Relaxed structures: amorphous Sn38In37Ge19Al6 oxide

A learned potential made each cell by melting and quenching, and DFT then relaxed it at 0 K.

A cell of the glass, with its volume free (Al2Ge7In14O66Sn14), relaxed in r2SCAN+rVV10:
103
Lattice="11.0401 0 0 0 11.0401 0 0 0 11.0401" pbc="T T T"
O 7.537 0.61 0.03
Sn 2.172 8.06 0.028
O 0.196 8.108 0.402
Ge 3.735 2.523 0.49
In 4.294 5.722 0.604
O 10.505 5.391 0.669
O 8.818 7.468 0.669
O 9.306 10.21 0.812
O 5.062 3.606 0.886
Sn 7.11 3.917 0.867
O 3.006 9.687 0.871
O 4.219 0.945 1.029
O 6.202 9.109 1.028
O 2.329 6.361 1.089
O 2.277 3.317 1.225
Ge 8.707 0.816 1.411
O 10.357 1.455 1.729
In 6.938 7.219 1.663
Sn 9.985 8.684 1.882
O 7.714 2.346 2.012
Sn 4.721 10.149 1.996
O 8.013 5.213 2.12
O 5.4 5.951 2.336
Sn 9.952 5.52 2.577
Al 1.599 3.099 2.847
O 0.227 9.863 2.899
O 8.179 8.384 2.971
O 8.765 0.216 3.185
Ge 10.885 0.558 3.242
O 0.128 4.027 3.238
O 10.719 7.285 3.189
O 4.499 8.47 3.231
O 6.193 10.946 3.344
O 1.284 1.527 3.473
O 3.45 10.874 3.481
O 2.936 3.473 3.949
In 7.388 1.764 4.042
In 4.752 6.345 4.187
Sn 7.617 9.772 4.278
O 9.325 5.322 4.548
In 3.85 1.506 4.594
In 0.018 8.847 4.838
O 5.708 2.563 4.873
Sn 3.752 9.392 4.881
O 10.649 0.095 4.972
O 9.14 2.582 5.09
Sn 10.652 3.92 5.311
O 6.532 6.471 5.338
O 1.294 5.1 5.452
O 9.038 8.843 5.481
O 1.88 9.373 5.609
Ge 2.771 4.092 5.69
O 4.122 7.6 5.691
O 6.32 9.118 5.664
O 7.743 0.335 5.75
O 4.305 4.927 5.753
O 4.362 10.964 6.001
Sn 8.259 5.881 6.105
Sn 9.709 1.087 6.437
O 3.117 2.441 6.359
O 0.3 2.472 6.625
Al 5.7 7.618 6.599
In 5.675 3.381 6.78
O 11.015 8.011 6.949
O 10.081 5.066 7.004
Sn 6.077 10.678 7.029
O 7.449 4.576 7.441
O 7.809 7.334 7.421
In 0.918 6.193 7.464
O 2.32 4.35 7.635
Sn 9.149 8.93 7.558
In 1.301 9.708 7.614
O 10.36 10.56 7.559
O 5.106 8.959 7.734
O 5.956 1.486 7.805
O 2.806 6.805 7.941
O 8.995 2.033 8.05
O 5.343 6.491 8.04
Sn 1.821 2.445 8.155
O 1.996 0.507 8.31
O 7.663 10.269 8.347
Ge 3.772 5.403 8.4
O 4.95 4.062 8.521
In 9.577 3.878 8.815
Sn 7.01 6.004 9.035
In 7.398 1.492 9.241
O 2.089 9.22 9.442
O 0.475 3.343 9.456
O 8.946 5.771 9.526
O 0.513 6.374 9.547
O 9.503 8.469 9.46
Ge 5.103 8.639 9.478
O 6.716 7.945 9.763
O 3.128 2.089 9.932
O 5.077 10.351 9.861
O 3.214 4.927 10.068
In 3.115 10.994 10.138
O 7.906 3.314 10.193
Ge 10.067 6.97 10.413
O 4.097 7.547 10.418
In 7.81 9.535 10.542
In 1.282 4.783 10.858
O 6.41 5.628 10.949

A cell of the glass, with its volume free (Al2Ge7In14O66Sn14), relaxed in r2SCAN+rVV10:
103
Lattice="10.9844 0 0 0 10.9844 0 0 0 10.9844" pbc="T T T"
O 7.874 4.693 0.035
O 9.931 6.327 0.237
Sn 7.931 7.05 0.334
Al 0.6 7.22 0.407
In 5.915 3.52 0.536
Ge 4.534 6.467 0.552
In 8.967 0.966 0.669
Sn 9.844 4.327 0.816
O 0.918 4.358 0.889
O 3.917 2.672 1.139
O 1.711 8.742 1.114
O 6.143 6.581 1.29
Ge 2.152 3.169 1.446
O 7.13 2.113 1.5
O 5.383 10.7 1.605
O 9.701 2.562 1.83
O 3.565 6.731 1.958
Sn 3.777 0.838 2.061
O 0.497 6.58 2.148
O 8.324 7.468 2.245
O 8.697 10.613 2.163
O 1.801 1.673 2.327
O 9.072 4.83 2.631
Ge 1.718 9.302 2.788
O 2.65 4.19 2.851
O 6.263 4.271 2.925
O 0.349 10.411 2.951
Sn 8.011 3.074 3.112
In 6.827 10.767 3.144
Sn 2.149 6.091 3.19
O 3.013 10.386 3.191
In 6.637 6.35 3.337
Sn 9.774 6.588 3.347
O 4.581 1.843 3.635
Al 9.643 10.05 3.614
O 1.966 7.955 3.942
In 4.44 3.907 4.082
O 10.299 8.383 4.055
In 0.958 1.09 4.227
O 7.446 1.523 4.332
O 8.071 9.66 4.411
O 5.408 10.322 4.635
O 9.966 0.534 4.738
O 8.244 6.317 4.67
O 5.551 7.552 4.724
O 3.276 5.696 4.788
O 0.198 5.875 4.824
O 9.013 3.258 5
O 0.902 3.077 5.216
In 4.575 1.081 5.556
O 5.663 5.045 5.584
Sn 0.619 7.855 5.617
Ge 8.819 1.535 5.683
In 8.045 8.095 5.672
O 1.263 9.705 5.725
O 2.342 0.987 5.819
Ge 4.511 6.436 5.841
Ge 5.063 9.124 5.874
O 3.747 3.253 5.96
Sn 10.476 4.227 6.085
O 3.715 8.024 6.324
O 9.823 7.98 6.614
Sn 2.116 2.729 6.893
O 6.454 8.562 6.916
O 4.272 10.423 6.875
O 8.007 0.738 7.073
O 5.574 2.025 7.074
O 10.137 2.06 7.065
O 9.263 5.224 7.24
Sn 2.283 10.382 7.277
In 5.106 4.051 7.516
O 1.216 7.322 7.485
O 0.951 4.205 7.627
O 4.317 5.991 7.625
O 0.456 10.451 8.218
O 2.575 1.211 8.344
In 10.533 8.384 8.448
Sn 9.786 0.637 8.527
Sn 6.633 1.423 8.581
O 6.917 3.671 8.561
In 3.004 7.322 8.623
O 3.191 3.576 8.726
O 8.975 9.78 8.696
In 7.17 8.903 8.823
Sn 8.464 4.832 8.977
O 2.71 9.365 9
O 5.941 10.588 9.117
O 7.974 6.815 9.256
Sn 1.316 4.361 9.637
O 8.286 1.484 9.707
Ge 3.394 1.935 9.802
O 10.228 3.985 9.799
O 5.177 2.101 9.932
O 1.699 6.277 10.148
O 4.351 7.765 10.342
O 10.664 0.638 10.437
O -0.001 8.534 10.384
In 1.286 10.237 10.439
O 1.899 2.598 10.609
O 4.578 4.921 10.759
In 4.963 9.782 10.759
O 3.233 0.303 10.939
O 6.998 8.787 10.879

A cell of the glass, with its volume free (Al3Ge7In13O66Sn14), relaxed in r2SCAN+rVV10:
103
Lattice="10.9224 0 0 0 10.9224 0 0 0 10.9224" pbc="T T T"
O 6.165 1.359 0.214
O 0.908 4.656 0.198
In 6.348 7.541 0.22
O 1.299 0.176 0.296
O 8.259 3.561 0.532
Sn 10.254 10.918 0.535
Sn 4.067 5.417 0.731
Sn 1.669 8.308 0.846
O 8.318 7.336 0.879
O 8.345 10.736 1.14
In 0.141 3.078 1.171
O 5.236 3.538 1.375
In 5.26 10.72 1.355
O 2.19 2.475 1.75
O 3.131 9.562 1.7
Al 7.036 3.472 1.781
O 4.938 6.996 1.759
O 0.186 9.388 1.909
Sn 2.417 0.544 1.968
O 10.275 1.314 2.144
O 2.972 4.984 2.382
Ge 8.658 6.408 2.371
O 10.357 6.36 2.422
O 7.463 5.03 2.594
O 1.929 7.537 2.779
O 4.268 1.126 2.864
O 7.112 2.135 2.907
Sn 3.803 3.212 2.941
Sn 8.474 0.766 2.966
O 10.906 3.802 3.149
O 5.356 9.524 3.072
Sn 3.972 8.079 3.21
In 1.105 5.553 3.355
O 1.338 0.323 3.643
O 7.894 7.176 3.794
Sn 0.907 9.285 3.961
O 7.591 10.286 4.054
In 0.265 2.133 4.292
O 4.928 4.117 4.275
O 2.377 2.92 4.361
In 6.43 5.716 4.426
In 5.56 0.046 4.545
O 2.84 9.179 4.532
O 4.638 6.881 4.614
O 9.501 1.044 4.692
O 10.626 8.057 4.985
In 8.487 8.666 5.133
O 1.753 5.792 5.397
O 3.683 0.812 5.838
Ge 2.683 2.255 5.937
In 3.881 5.332 5.87
O 6.467 1.278 5.98
O 8.793 3.216 5.994
O 4.977 9.576 6.139
O 0.969 10.172 6.101
Sn 8.423 1.262 6.445
O 0.998 2.171 6.378
O 5.968 5.286 6.394
O 9.814 5.818 6.429
O 7.147 7.823 6.447
Sn 2.953 9.834 6.469
O 8.818 10.124 6.609
Sn 0.577 6.903 6.67
O 3.651 3.382 6.812
O 2.307 8.016 7.09
Ge 9.19 4.406 7.193
Ge 6.059 8.793 7.369
In 5.312 1.037 7.687
O 9.981 1.134 7.694
Sn 10.553 10.134 7.652
O 10.431 8.158 7.981
Al 0.496 2.087 8.174
O 3.871 5.373 8.216
O 6.475 10.274 8.21
O 7.798 4.393 8.347
In 6.234 5.885 8.336
O 5.006 7.728 8.276
O 3.592 10.735 8.263
O 10.274 3.561 8.395
O 1.273 5.985 8.452
O 1.065 0.318 8.682
O 7.628 1.578 8.67
Ge 3.422 3.699 8.687
O 1.989 2.728 8.809
In 3.061 7.289 8.894
O 4.885 2.587 8.952
O 7.405 7.641 9.198
Sn 8.657 3.004 9.643
O 9.587 5.778 9.556
Ge 2.492 10.869 9.719
Sn 9.274 7.748 9.779
O 9.478 9.86 9.805
Ge 0.365 5.746 9.949
O 2.366 9.101 9.973
In 7.371 10.824 10.031
O 10.216 1.862 10.43
O 5.649 5.738 10.4
O 3.575 3.823 10.52
O 0.198 7.453 10.675
Al 4.739 2.386 10.754
O 3.645 0.836 10.879
O 2.76 6.753 10.908
O 5.972 9.492 10.858

A cell of the glass, with its volume free (Al2Ge7In14O66Sn14), relaxed in r2SCAN+rVV10:
103
Lattice="10.9362 0 0 0 10.9362 0 0 0 10.9362" pbc="T T T"
O 8.608 0.724 0.046
Sn 6.003 8.701 0.005
Ge 4.156 4.285 0.104
O 3.327 5.807 0.073
O 4.731 10.238 0.082
O 9.636 8.792 0.371
Sn 2.598 10.318 0.444
In 1.274 2.312 0.55
O 5.827 4.707 0.72
O 6.937 7.185 0.684
O 2.824 8.39 0.704
O 9.303 5.962 0.805
Ge 8.325 2.218 0.928
O 0.712 0.119 1.182
O 1.016 4.435 1.161
O 7.077 9.859 1.234
O 6.445 1.733 1.505
O 10.078 2.377 1.619
O 3.931 3.343 1.658
Sn 5.494 10.893 1.935
In 9.91 4.53 2.119
In 8.536 8.678 2.205
O 3.509 0.119 2.321
Sn 5.91 3.527 2.311
O 7.956 3.553 2.26
Sn 3.242 7.71 2.474
O 5.037 8.733 2.484
O 1.621 2.193 2.78
O 3.882 5.848 2.758
Sn 10.804 0.861 2.94
O 9.209 10.617 2.871
In 2.283 4.26 2.963
O 9.044 6.95 3.298
O 1.412 7.749 3.287
O 0.235 4.586 3.791
O 1.241 10.653 3.893
O 5.998 10.916 3.888
Sn 2.812 1.011 4.06
O 5.865 4.305 4.159
O 7.617 8.937 4.211
O 4.362 2.204 4.262
O 9.774 1.758 4.414
In 0.061 6.575 4.521
Sn 5.609 8.987 4.488
In 8.085 0.319 4.559
O 3.863 7.875 4.592
Sn 4.672 5.927 4.668
O 3.024 4.747 4.935
Ge 8.367 7.412 5.009
O 6.356 6.987 5.056
In 1.692 8.996 5.093
Al 5.613 2.867 5.223
O 10.06 8.462 5.193
O 7.142 2.043 5.427
O 1.617 1.907 5.504
O 3.351 10.474 5.509
In 10.557 3.24 5.582
O 9.239 5.908 5.587
O 1.575 7.128 5.986
O 5.561 9.424 6.49
O 8.356 10.607 6.482
O 0.52 4.737 6.611
Sn 2.348 5.404 6.741
O 0.675 10.108 6.717
O 5.954 3.619 6.843
O 4.499 5.998 6.788
O 8.069 7.852 6.815
Ge 1.07 0.896 6.861
Al 7.554 2.792 6.98
Sn 9.701 9.214 7.058
O 8.921 3.843 7.177
Ge 4.067 10.331 7.183
O 10.626 1.84 7.263
In 6.112 7.565 7.507
O 3.434 3.743 7.592
In 9.833 5.796 7.646
O 2.525 0.742 7.849
O 5.009 0.704 8.023
Ge 5.011 4.604 7.993
O 10.689 7.749 8.012
O 3.478 8.94 8.051
In 7.275 10.816 8.319
O 7.73 1.84 8.399
O 2.3 6.188 8.565
In 1.65 8.211 8.709
O 6.088 5.792 8.783
O 9.29 10.118 8.838
Sn 3.578 2.046 8.937
In 9.669 2.764 8.986
O 6.461 9.003 9.038
O 10.76 4.608 9.295
O 8.715 6.63 9.318
O 5.012 3.451 9.554
O 0.122 1.56 9.924
O 1.228 9.871 9.889
O 2.547 3.508 10.129
Sn 1.477 5.29 10.217
O 0.667 7.101 10.505
Sn 10.326 10.649 10.473
O 8.339 3.461 10.565
In 7.466 5.426 10.567
Ge 9.859 7.18 10.576
O 2.995 1.196 10.679

A cell of the glass, with its volume free (Al2Ge7In14O66Sn14), relaxed in r2SCAN+rVV10:
103
Lattice="10.9423 0 0 0 10.9423 0 0 0 10.9423" pbc="T T T"
O 7.347 0.881 0.004
O 4.708 10.902 0.023
Sn 3.268 8.206 0.403
Sn 6.385 9.96 0.532
In 6.465 2.68 0.573
O 2.767 4.499 0.59
Ge 0.381 1.646 0.694
O 9.996 5.95 0.71
O 5.267 8.166 0.684
O 1.448 7.376 0.804
O 10.137 0.264 0.885
O 8.025 4.078 0.933
O 5.354 4.885 0.89
Sn 0.992 5.395 0.931
O 7.558 6.911 0.999
O 9.662 8.736 1.154
O 0.208 3.279 1.411
In 3.434 0.623 1.536
O 4.615 2.465 1.593
Ge 9.144 7.135 1.672
Ge 3.913 4.126 1.881
O 1.454 0.798 2.123
O 3.202 9.272 2.098
In 5.809 6.532 2.171
O 7.128 10.422 2.336
In 9.147 10.301 2.567
O 7.539 2.306 2.663
Ge 8.037 4 2.738
O 1.197 5.396 2.929
O 4.03 5.512 3.009
O 2.677 3.15 3.109
O 4.587 0.179 3.308
Sn 0.571 3.497 3.359
O 6.862 5.127 3.411
O 9.149 7.08 3.386
O 9.587 4.23 3.543
O 5.93 8.084 3.547
O 10.816 9.744 3.648
In 6.324 1.112 3.808
Sn 4.179 9.201 3.885
Sn 1.267 0.187 4.192
O 10.941 1.758 4.188
O 5.221 2.825 4.397
Ge 3.513 2.922 4.676
O 8.377 9.339 4.67
Sn 2.265 5.965 4.819
O 3.573 7.481 4.817
Sn 10.094 8.22 4.779
O 2.508 9.807 4.781
O 0.447 6.777 5.083
O 0.905 4.182 5.266
Sn 6.998 8.007 5.327
O 2.556 1.665 5.386
In 5.815 4.705 5.378
O 3.584 4.5 5.5
In 9.787 5.013 5.572
O 7.318 1.129 5.652
O 7.809 4.227 5.713
O 5.509 9.528 5.698
O 8.849 6.896 6.053
O 5.847 6.639 6.218
O 0.482 0.165 6.264
In 0.673 2.237 6.293
O 9.802 3.089 6.823
O 10.35 8.698 6.783
O 2.555 6.517 6.935
In 4.132 7.929 6.887
Sn 6.88 10.639 6.959
Sn 7.82 2.776 7.069
O 5.826 3.158 7.107
O 7.508 8.802 7.285
O 10.673 5.638 7.584
O 2.733 9.504 7.598
Ge 9.826 7.226 7.72
Sn 0.809 9.77 7.68
O 8.277 0.918 8.043
O 5.604 0.534 8.174
O 1.006 2.687 8.26
Al 5.106 2.22 8.371
O 3.454 1.606 8.573
Sn 1.719 6.073 8.631
O 5.178 8.709 8.56
O 3.062 4.32 8.773
In 10.243 3.736 8.876
O 8.202 3.907 8.896
O 0.489 7.782 8.853
Al 6.886 8.047 8.872
O 8.652 7.186 9.003
In 3.938 10.417 9.028
Ge 2.374 2.766 9.318
O 10.573 10.278 9.265
O 6.299 6.381 9.359
O 5.441 3.168 9.784
O 3.263 6.831 9.788
Sn 8.973 0.453 9.895
O 0.706 4.914 9.926
In 4.677 5.198 9.862
O 7.537 9.423 9.959
O 10.18 2.071 10.202
In 7.958 5.525 10.292
O 2.289 9.687 10.396
O 1.987 1.809 10.781
In 0.305 8.905 10.76

A cell of the glass, with its volume free (Al2Ge7In12O63Sn14), relaxed in r2SCAN+rVV10:
98
Lattice="10.7165 0 0 0 10.7165 0 0 0 10.7165" pbc="T T T"
Sn 8.567 8.357 0.082
O 9.781 2.223 0.214
O 9.951 6.948 0.196
In 5.436 9.283 0.172
O 9.837 10.006 0.163
O 7.337 10.051 0.326
Ge 2.735 2.416 0.922
O 1.795 3.949 0.989
In 10.262 4.127 1.004
Al 2.686 5.562 1.125
In 8.497 0.884 1.244
O 1.513 1.147 1.151
O 4.483 6.126 1.337
Sn 6.41 3.413 1.388
O 1.684 7.051 1.367
O 4.432 2.483 1.634
O 8.175 4.372 1.686
Ge 10.528 7.116 1.895
O 4.438 9.211 2.008
O 8.775 8.042 2.152
In 2.42 8.679 2.431
O 10.538 5.476 2.55
O 7.316 2.009 2.716
O 9.795 0.193 2.841
O 2.957 5.088 2.893
O 10.544 2.908 3.024
Sn 0.888 1.062 3.143
O 5.65 4.233 3.118
O 2.439 2.416 3.197
O 0.342 8.29 3.151
Sn 4.646 5.988 3.394
In 8.63 3.668 3.615
O 2.16 10.289 3.642
Sn 4.355 2.637 3.742
O 6.083 7.356 3.718
In 1.362 4.153 3.779
Sn 9.246 9.194 3.835
O 7.352 10.037 3.799
In 5.338 9.415 3.85
O 5.086 0.815 4.059
O 3.16 7.335 4.276
Sn 6.997 1.137 4.73
O 8.63 2.153 5.084
O 8.124 5.015 5.06
O 0.722 5.489 5.131
O 0.974 1.236 5.229
O 3.498 3.731 5.249
O 8.959 7.685 5.214
O 5.904 2.862 5.354
Ge 1.755 6.831 5.354
Sn 7.181 6.755 5.382
O 5.226 5.746 5.563
O 4.097 9.507 5.593
O 9.602 10.024 5.726
O 1.044 8.373 5.78
In 2.053 10.276 5.882
Ge 4.94 4.057 6.232
In 9.985 1.278 6.354
O 6.221 8.232 6.416
O 6.797 0.227 6.491
Sn 4.296 7.674 6.669
O 2.72 6.447 6.824
In 9.083 4.962 6.935
Sn 10.041 8.407 7.006
O 10.227 3.269 7.105
In 4.859 0.072 7.302
O 3.096 1.189 7.258
O 7.677 6.407 7.355
O 10.522 6.421 7.438
O 2.22 3.97 7.765
O 3.311 9.1 7.817
O 0.548 9.88 7.839
O 5.135 3.942 7.943
O 5.222 6.787 8.236
Al 6.815 7.765 8.244
O 9.319 0.936 8.443
Ge 2.548 2.409 8.436
O 7.934 3.624 8.476
O 8.494 8.705 8.501
In 7.496 0.054 8.559
O 5.87 1.45 8.606
Sn 1.409 5.606 8.602
O 5.879 9.446 8.735
O 0.931 1.819 8.951
Sn 9.756 2.861 9.021
Ge 6.341 3.079 9.097
O 1.287 7.511 9.148
Ge 2.601 8.58 9.351
O 10.645 4.575 9.643
Sn 0.448 0.029 9.671
O 3.408 2.281 9.968
O 2.985 5.509 10.015
Sn 4.923 6.151 10.073
O 6.772 7.439 10.196
O 3.948 7.996 10.312
O 2.154 9.95 10.319
O 5.837 4.368 10.351
O 7.045 2.187 10.665
